Relaxed crystal structures

KLi3Te2 (C2/m), relaxed in r2SCAN:
{"group": "C2/m", "cell": {"a": 17.92, "b": 4.65, "c": 8.936, "beta": 116.59}, "sites": [["K", "4i", 0.13, 0, 0.0395], ["Li", "4i", 0.0649, 0, 0.3989], ["Li", "4i", 0.31, 0, 0.5346], ["Li", "4i", 0.4005, 0, 0.3623], ["Te", "4i", 0.2059, 0, 0.6872], ["Te", "4i", 0.4809, 0, 0.7472]]}
